Relaxed surfaces of Rh (Pm-3m)

Miller indices refer to the conventional cell with roughly a = 2.5 Å. A slab's termination, or an adsorbate's site, needn't be the most stable one. Unless it was free, the lattice is the bulk crystal's, which may come from another functional.

A (221) slab (Rh19), relaxed in r2SCAN with the first 7 atoms held:
19
Lattice="3.5528 0 0 1.7764 5.3291 0 0 0 29.4131" pbc="T T F"
Rh 3.553 3.553 12.194
Rh 1.776 0.592 13.032
Rh 1.776 2.961 13.869
Rh 0 0 14.707
Rh 3.553 2.369 15.544
Rh 3.553 4.737 16.381
Rh 1.776 1.776 17.219
Rh 1.776 4.25 7.238
Rh 3.553 3.136 8.414
Rh 3.553 0.781 8.714
Rh 3.553 4.97 10.088
Rh 1.776 2.769 10.377
Rh 3.553 1.088 11.302
Rh 1.776 4.241 18.111
Rh 3.553 2.56 19.036
Rh 1.776 0.359 19.325
Rh 1.776 4.548 20.699
Rh 1.776 2.193 20.999
Rh 3.553 1.079 22.175

A (211) slab (Rh30), relaxed in r2SCAN with the first 12 atoms held:
30
Lattice="5.6174 0 0 1.1235 5.5039 0 0 0 29.7239" pbc="T T F"
Rh 5.617 2.293 12.298
Rh 3.37 5.045 12.298
Rh 0 0 13.324
Rh 3.37 2.752 13.324
Rh 3.37 0.459 14.349
Rh 1.123 3.211 14.349
Rh 1.123 0.917 15.375
Rh 4.494 3.669 15.375
Rh 4.494 1.376 16.4
Rh 2.247 4.128 16.4
Rh 2.247 1.835 17.426
Rh 5.617 4.587 17.426
Rh 4.546 3.704 7.268
Rh 4.988 1.884 8.73
Rh 2.847 4.509 8.724
Rh 6.035 4.924 8.675
Rh 3.13 0.741 10.007
Rh 1.35 2.913 10.007
Rh 0.728 0.585 10.545
Rh 3.793 3.102 10.622
Rh 5.673 4.633 11.321
Rh 5.562 2.247 18.403
Rh 1.824 3.778 19.102
Rh 3.766 0.791 19.179
Rh 1.364 0.635 19.717
Rh 4.267 3.967 19.717
Rh 5.199 1.956 21.049
Rh 2.77 2.371 21
Rh 6.246 4.996 20.994
Rh 1.072 3.176 22.455
